Relaxed crystal structures

CoNi (Fd-3m), relaxed in r2SCAN:
{"group": "Fd-3m", "origin": 2, "cell": {"a": 6.975}, "sites": [["Co", "16c", 0, 0, 0], ["Ni", "16d", 0.5, 0.5, 0.5]]}

CoNi3 (Pmma), relaxed in r2SCAN:
{"group": "Pmma", "cell": {"a": 8.058, "b": 2.449, "c": 4.283}, "sites": [["Co", "2a", 0, 0, 0], ["Ni", "2d", 0, 0.5, 0.5], ["Ni", "2e", 0.25, 0, 0.3301], ["Ni", "2f", 0.25, 0.5, 0.8264]]}
